Relaxed structures from a DFT study of C2H4 adsorbed on 4H-SiC(0001), with one OH on each top Si atom

They can include metastable forms and reference structures, such as a clean host or a free molecule. Learned potentials proposed many of the starting structures, and made any amorphous part.

A slab (C50H28O12Si48), relaxed in r2SCAN+rVV10 with the first 36 atoms held:
138
Lattice="10.6518 0 0 -5.3259 9.2248 0 0 0 32" pbc="T T F"
H 0 0 5
H 5.326 0 5
H 2.663 1.538 5
H 7.989 1.538 5
H 0 3.075 5
H 5.326 3.075 5
H -2.663 4.613 5
H 2.663 4.613 5
H 0 6.15 5
H 5.326 6.15 5
H -2.663 7.688 5
H 2.663 7.688 5
C 0 0 6.098
C 5.326 0 6.098
C 2.663 1.537 6.098
C 7.989 1.537 6.098
C 0 3.075 6.098
C 5.326 3.075 6.098
C -2.663 4.612 6.098
C 2.663 4.612 6.098
C 0 6.15 6.098
C 5.326 6.15 6.098
C -2.663 7.687 6.098
C 2.663 7.687 6.098
Si 3.551 0 6.729
Si 8.877 0 6.729
Si 0.888 1.537 6.729
Si 6.213 1.537 6.729
Si -1.775 3.075 6.729
Si 3.551 3.075 6.729
Si 0.888 4.612 6.729
Si 6.213 4.612 6.729
Si -1.775 6.15 6.729
Si 3.551 6.15 6.729
Si -4.438 7.687 6.729
Si 0.888 7.687 6.729
C 3.551 0.001 8.617
C 8.877 0.001 8.617
C 0.888 1.536 8.617
C 6.214 1.536 8.617
C -1.775 3.076 8.617
C 3.551 3.076 8.616
C 0.888 4.611 8.617
C 6.213 4.612 8.617
C -1.775 6.151 8.616
C 3.551 6.151 8.617
C -4.438 7.686 8.617
C 0.888 7.686 8.617
Si 2.663 1.539 9.246
Si 7.989 1.539 9.246
Si 0 3.073 9.247
Si 5.326 3.073 9.246
Si -2.663 4.614 9.246
Si 2.663 4.614 9.246
Si 0 6.148 9.245
Si 5.326 6.149 9.247
Si -2.663 7.689 9.245
Si 2.663 7.689 9.247
Si 0 9.223 9.246
Si 5.326 9.223 9.247
C 2.663 1.542 11.128
C 7.99 1.542 11.13
C 0 3.07 11.13
C 5.326 3.071 11.129
C -2.663 4.617 11.129
C 2.663 4.616 11.129
C 0 6.145 11.128
C 5.326 6.146 11.131
C -2.662 7.692 11.128
C 2.664 7.692 11.13
C 0 9.22 11.128
C 5.326 9.22 11.131
Si 1.777 0.006 11.763
Si 7.101 0.007 11.764
Si 4.439 1.531 11.763
Si 9.765 1.53 11.767
Si 1.775 3.081 11.764
Si 7.102 3.082 11.764
Si -0.888 4.606 11.764
Si 4.438 4.606 11.764
Si -3.55 6.157 11.764
Si 1.775 6.155 11.763
Si -0.887 7.681 11.763
Si 4.438 7.682 11.768
C 1.783 0.017 13.651
C 7.106 0.018 13.654
C 4.444 1.521 13.654
C 9.77 1.519 13.661
C 1.781 3.092 13.657
C 7.107 3.093 13.655
C -0.883 4.595 13.655
C 4.444 4.596 13.656
C -3.545 6.168 13.656
C 1.78 6.165 13.652
C -0.881 7.67 13.654
C 4.443 7.671 13.664
Si 2.676 1.556 14.263
Si 8 1.557 14.264
Si 0.012 3.056 14.267
Si 5.338 3.055 14.263
Si -2.651 4.633 14.264
Si 2.675 4.633 14.264
Si 0.013 6.13 14.262
Si 5.339 6.13 14.267
Si -2.649 7.708 14.264
Si 2.671 7.706 14.265
Si -5.31 9.204 14.27
Si 0.012 9.205 14.263
O 2.787 1.633 15.911
O 8.09 1.643 15.915
O 0.112 2.985 15.916
O 5.44 2.977 15.913
O -2.55 4.711 15.913
O 2.777 4.713 15.914
O 5.443 6.048 15.915
O 0.114 6.053 15.912
O -2.546 7.786 15.912
O 2.739 7.776 15.912
O -5.15 9.144 15.911
O 0.111 9.128 15.913
H 1.982 1.977 16.329
H 7.292 2.032 16.308
H -0.689 2.623 16.326
H 4.644 2.6 16.32
H 1.976 5.079 16.32
H 7.308 5.092 16.32
H -0.684 5.685 16.321
H 4.65 5.662 16.32
H 1.926 8.137 16.301
H -3.34 8.173 16.316
H -0.689 8.759 16.319
H 4.753 8.8 16.421
H 8.534 0.275 18.111
H 3.673 7.09 18.22
C 3.943 9.094 18.797
C 4.198 7.793 18.856
H 9.794 0.58 19.425
H 4.939 7.388 19.535

A slab (C50H28O12Si48), relaxed in r2SCAN+rVV10 with the first 36 atoms held:
138
Lattice="10.6518 0 0 -5.3259 9.2248 0 0 0 32" pbc="T T F"
H 0 0 5
H 5.326 0 5
H 2.663 1.538 5
H 7.989 1.538 5
H 0 3.075 5
H 5.326 3.075 5
H -2.663 4.613 5
H 2.663 4.613 5
H 0 6.15 5
H 5.326 6.15 5
H -2.663 7.688 5
H 2.663 7.688 5
C 0 0 6.098
C 5.326 0 6.098
C 2.663 1.537 6.098
C 7.989 1.537 6.098
C 0 3.075 6.098
C 5.326 3.075 6.098
C -2.663 4.612 6.098
C 2.663 4.612 6.098
C 0 6.15 6.098
C 5.326 6.15 6.098
C -2.663 7.687 6.098
C 2.663 7.687 6.098
Si 3.551 0 6.729
Si 8.877 0 6.729
Si 0.888 1.537 6.729
Si 6.213 1.537 6.729
Si -1.775 3.075 6.729
Si 3.551 3.075 6.729
Si 0.888 4.612 6.729
Si 6.213 4.612 6.729
Si -1.775 6.15 6.729
Si 3.551 6.15 6.729
Si -4.438 7.687 6.729
Si 0.888 7.687 6.729
C 3.551 0.001 8.617
C 8.877 0.001 8.617
C 0.888 1.536 8.616
C 6.214 1.536 8.617
C -1.775 3.075 8.617
C 3.551 3.076 8.617
C 0.888 4.611 8.617
C 6.214 4.611 8.616
C -1.775 6.151 8.617
C 3.551 6.151 8.617
C -4.438 7.686 8.617
C 0.888 7.686 8.617
Si 2.663 1.539 9.245
Si 7.989 1.538 9.247
Si 0 3.073 9.246
Si 5.326 3.074 9.246
Si -2.663 4.614 9.246
Si 2.663 4.614 9.247
Si 0.001 6.148 9.246
Si 5.326 6.148 9.246
Si -2.663 7.689 9.245
Si 2.663 7.689 9.247
Si -5.326 9.223 9.245
Si 0 9.223 9.247
C 2.663 1.542 11.128
C 7.988 1.541 11.131
C 0 3.07 11.129
C 5.326 3.071 11.129
C -2.663 4.616 11.129
C 2.663 4.617 11.13
C 0.001 6.145 11.13
C 5.326 6.145 11.128
C -2.663 7.691 11.128
C 2.663 7.692 11.131
C 0.001 9.22 11.13
C 5.326 9.22 11.128
Si 1.776 0.006 11.762
Si 7.101 0.005 11.768
Si 4.438 1.532 11.762
Si 9.764 1.53 11.764
Si 1.775 3.081 11.764
Si 7.101 3.081 11.764
Si -0.887 4.605 11.763
Si 4.438 4.606 11.765
Si -3.55 6.156 11.763
Si 1.776 6.157 11.767
Si -0.888 7.68 11.763
Si 4.439 7.681 11.763
C 1.782 0.017 13.654
C 7.106 0.016 13.664
C 4.443 1.522 13.652
C 9.77 1.519 13.656
C 1.78 3.092 13.655
C 7.107 3.091 13.656
C -0.882 4.594 13.655
C 4.443 4.595 13.657
C -3.545 6.166 13.654
C 1.781 6.168 13.66
C -0.883 7.669 13.654
C 4.445 7.67 13.651
Si 2.675 1.557 14.262
Si 8.001 1.557 14.267
Si 0.012 3.054 14.264
Si 5.338 3.054 14.264
Si -2.651 4.632 14.263
Si 2.675 4.631 14.267
Si 0.011 6.13 14.264
Si 5.339 6.131 14.263
Si -2.651 7.707 14.263
Si 2.679 7.707 14.27
Si -5.312 9.204 14.264
Si 0.007 9.206 14.265
O 2.778 1.633 15.912
O 8.105 1.64 15.915
O 0.113 2.976 15.913
O 5.441 2.973 15.914
O -2.549 4.71 15.913
O 2.775 4.701 15.916
O 0.101 6.044 15.914
O 5.45 6.054 15.911
O -2.552 7.784 15.912
O 2.84 7.766 15.911
O -5.209 9.126 15.912
O 0.074 9.137 15.912
H 1.979 2.001 16.321
H 7.313 2.026 16.319
H -0.682 2.596 16.32
H 4.639 2.607 16.32
H 1.974 5.063 16.326
H 7.307 5.088 16.32
H -0.697 5.654 16.308
H 4.645 5.711 16.329
H -3.352 8.153 16.319
H 4.649 8.739 16.316
H -0.74 8.778 16.301
H 2.088 8.099 16.424
H 0.489 7.416 18.103
H 6.361 0.585 18.204
C 1.231 7.801 18.794
C 1.529 9.093 18.849
H 1.726 7.077 19.432
H 7.603 0.25 19.533

A slab (C50H28O12Si48), relaxed in r2SCAN+rVV10 with the first 36 atoms held:
138
Lattice="10.6518 0 0 -5.3259 9.2248 0 0 0 32" pbc="T T F"
H 0 0 5
H 5.326 0 5
H 2.663 1.538 5
H 7.989 1.538 5
H 0 3.075 5
H 5.326 3.075 5
H -2.663 4.613 5
H 2.663 4.613 5
H 0 6.15 5
H 5.326 6.15 5
H -2.663 7.688 5
H 2.663 7.688 5
C 0 0 6.098
C 5.326 0 6.098
C 2.663 1.537 6.098
C 7.989 1.537 6.098
C 0 3.075 6.098
C 5.326 3.075 6.098
C -2.663 4.612 6.098
C 2.663 4.612 6.098
C 0 6.15 6.098
C 5.326 6.15 6.098
C -2.663 7.687 6.098
C 2.663 7.687 6.098
Si 3.551 0 6.729
Si 8.877 0 6.729
Si 0.888 1.537 6.729
Si 6.213 1.537 6.729
Si -1.775 3.075 6.729
Si 3.551 3.075 6.729
Si 0.888 4.612 6.729
Si 6.213 4.612 6.729
Si -1.775 6.15 6.729
Si 3.551 6.15 6.729
Si -4.438 7.687 6.729
Si 0.888 7.687 6.729
C 3.551 0.001 8.617
C 8.877 0.001 8.617
C 0.888 1.536 8.617
C 6.214 1.536 8.617
C -1.775 3.076 8.617
C 3.551 3.076 8.616
C 0.888 4.611 8.617
C 6.214 4.611 8.617
C -1.775 6.151 8.617
C 3.551 6.151 8.617
C -4.438 7.686 8.617
C 0.888 7.686 8.617
Si 2.663 1.539 9.246
Si 7.989 1.539 9.246
Si 0 3.074 9.247
Si 5.326 3.073 9.245
Si -2.663 4.614 9.246
Si 2.663 4.614 9.246
Si 0 6.148 9.246
Si 5.326 6.148 9.246
Si -2.663 7.689 9.246
Si 2.663 7.689 9.246
Si -5.326 9.223 9.246
Si 0 9.223 9.246
C 2.663 1.542 11.129
C 7.989 1.541 11.129
C 0 3.071 11.131
C 5.326 3.07 11.128
C -2.662 4.617 11.13
C 2.663 4.616 11.128
C 0 6.145 11.13
C 5.326 6.145 11.129
C -2.662 7.692 11.13
C 2.663 7.692 11.129
C 0 9.22 11.13
C 5.326 9.22 11.129
Si 1.776 0.006 11.764
Si 7.101 0.006 11.764
Si 4.438 1.531 11.764
Si 9.764 1.531 11.765
Si 1.775 3.081 11.764
Si 7.101 3.08 11.762
Si -0.887 4.607 11.767
Si 4.439 4.606 11.763
Si -3.551 6.156 11.764
Si 1.776 6.156 11.763
Si -0.887 7.68 11.765
Si 4.439 7.681 11.763
C 1.781 0.017 13.656
C 7.107 0.017 13.657
C 4.443 1.52 13.655
C 9.77 1.521 13.657
C 1.781 3.092 13.656
C 7.106 3.09 13.651
C -0.883 4.597 13.662
C 4.445 4.595 13.655
C -3.546 6.167 13.655
C 1.782 6.166 13.652
C -0.882 7.669 13.659
C 4.444 7.671 13.655
Si 2.675 1.557 14.264
Si 8.001 1.558 14.264
Si 0.012 3.056 14.267
Si 5.339 3.055 14.263
Si -2.655 4.63 14.264
Si 2.676 4.633 14.263
Si 0.015 6.13 14.269
Si 5.338 6.13 14.264
Si -2.651 7.706 14.264
Si 2.676 7.706 14.263
Si -5.313 9.205 14.264
Si 0.012 9.206 14.265
O 2.776 1.635 15.914
O 8.099 1.639 15.914
O 0.117 2.977 15.916
O 5.438 2.978 15.912
O -2.578 4.691 15.909
O 2.775 4.714 15.913
O 0.171 6.075 15.911
O 5.435 6.054 15.914
O -2.551 7.785 15.915
O 2.784 7.786 15.912
O -5.211 9.126 15.914
O 0.108 9.135 15.916
H 1.978 2.01 16.32
H 7.301 2.019 16.315
H -0.687 2.618 16.323
H 4.641 2.601 16.317
H 1.978 5.105 16.307
H 7.28 5.078 16.31
H 4.634 5.682 16.317
H 1.979 8.139 16.322
H -3.349 8.161 16.319
H -0.694 8.766 16.319
H 4.642 8.754 16.32
H -0.597 5.774 16.423
H -1.508 4.007 18.589
H -2.49 6.264 18.684
C -0.896 4.886 18.759
C -1.426 6.1 18.808
H 0.17 4.724 18.875
H -0.814 6.981 18.969

A slab (C50H28O12Si48), relaxed in r2SCAN+rVV10 with the first 36 atoms held:
138
Lattice="10.6518 0 0 -5.3259 9.2248 0 0 0 32" pbc="T T F"
H 0 0 5
H 5.326 0 5
H 2.663 1.538 5
H 7.989 1.538 5
H 0 3.075 5
H 5.326 3.075 5
H -2.663 4.613 5
H 2.663 4.613 5
H 0 6.15 5
H 5.326 6.15 5
H -2.663 7.688 5
H 2.663 7.688 5
C 0 0 6.098
C 5.326 0 6.098
C 2.663 1.537 6.098
C 7.989 1.537 6.098
C 0 3.075 6.098
C 5.326 3.075 6.098
C -2.663 4.612 6.098
C 2.663 4.612 6.098
C 0 6.15 6.098
C 5.326 6.15 6.098
C -2.663 7.687 6.098
C 2.663 7.687 6.098
Si 3.551 0 6.729
Si 8.877 0 6.729
Si 0.888 1.537 6.729
Si 6.213 1.537 6.729
Si -1.775 3.075 6.729
Si 3.551 3.075 6.729
Si 0.888 4.612 6.729
Si 6.213 4.612 6.729
Si -1.775 6.15 6.729
Si 3.551 6.15 6.729
Si -4.438 7.687 6.729
Si 0.888 7.687 6.729
C 3.551 0.001 8.617
C 8.877 0.001 8.617
C 0.888 1.536 8.617
C 6.214 1.536 8.617
C -1.775 3.076 8.617
C 3.551 3.076 8.617
C 0.888 4.611 8.616
C 6.213 4.611 8.617
C -1.775 6.15 8.617
C 3.551 6.151 8.617
C -4.438 7.686 8.616
C 0.888 7.686 8.617
Si 2.663 1.539 9.245
Si 7.989 1.539 9.247
Si 0 3.073 9.245
Si 5.326 3.073 9.247
Si -2.663 4.613 9.247
Si 2.663 4.614 9.245
Si 0 6.148 9.246
Si 5.326 6.148 9.246
Si -2.663 7.689 9.246
Si 2.663 7.689 9.247
Si -5.326 9.223 9.246
Si 0 9.223 9.246
C 2.663 1.542 11.128
C 7.989 1.542 11.13
C 0 3.07 11.128
C 5.326 3.07 11.13
C -2.663 4.616 11.131
C 2.663 4.617 11.128
C 0 6.145 11.129
C 5.326 6.146 11.129
C -2.663 7.691 11.129
C 2.663 7.692 11.13
C 0.001 9.22 11.13
C 5.326 9.22 11.128
Si 1.776 0.006 11.763
Si 7.101 0.007 11.767
Si 4.438 1.53 11.763
Si 9.765 1.531 11.763
Si 1.776 3.081 11.762
Si 7.101 3.08 11.768
Si -0.887 4.605 11.764
Si 4.438 4.607 11.762
Si -3.551 6.156 11.764
Si 1.775 6.156 11.764
Si -0.887 7.68 11.764
Si 4.438 7.681 11.765
C 1.781 0.016 13.654
C 7.107 0.018 13.661
C 4.443 1.519 13.654
C 9.771 1.52 13.651
C 1.782 3.092 13.654
C 7.106 3.091 13.664
C -0.882 4.594 13.656
C 4.443 4.597 13.652
C -3.545 6.166 13.656
C 1.78 6.167 13.655
C -0.882 7.669 13.655
C 4.443 7.67 13.657
Si 2.674 1.557 14.263
Si 8.005 1.557 14.27
Si 0.013 3.054 14.264
Si 5.333 3.056 14.265
Si -2.65 4.632 14.267
Si 2.676 4.632 14.262
Si 0.012 6.129 14.264
Si 5.338 6.129 14.264
Si -2.651 7.707 14.263
Si 2.675 7.706 14.267
Si -5.313 9.206 14.263
Si 0.011 9.205 14.264
O 2.774 1.635 15.912
O 8.165 1.617 15.912
O 0.117 2.976 15.912
O 5.402 2.986 15.912
O -2.546 4.714 15.915
O 2.778 4.708 15.912
O 5.44 6.049 15.914
O 0.113 6.051 15.913
O -2.549 7.785 15.913
O 2.775 7.777 15.916
O -5.202 9.129 15.911
O 0.101 9.119 15.915
H 1.974 2.004 16.319
H -0.677 2.591 16.317
H 4.588 2.626 16.301
H 1.979 5.076 16.321
H 7.313 5.098 16.32
H -0.681 5.671 16.32
H 4.638 5.683 16.32
H 1.974 8.139 16.326
H -3.345 8.162 16.32
H -0.696 8.73 16.308
H 4.645 8.786 16.329
H 7.414 1.957 16.421
H 5.84 1.267 18.108
H 6.338 3.67 18.217
C 6.574 1.664 18.801
C 6.846 2.961 18.86
H 7.082 0.947 19.436
H 7.586 3.356 19.546
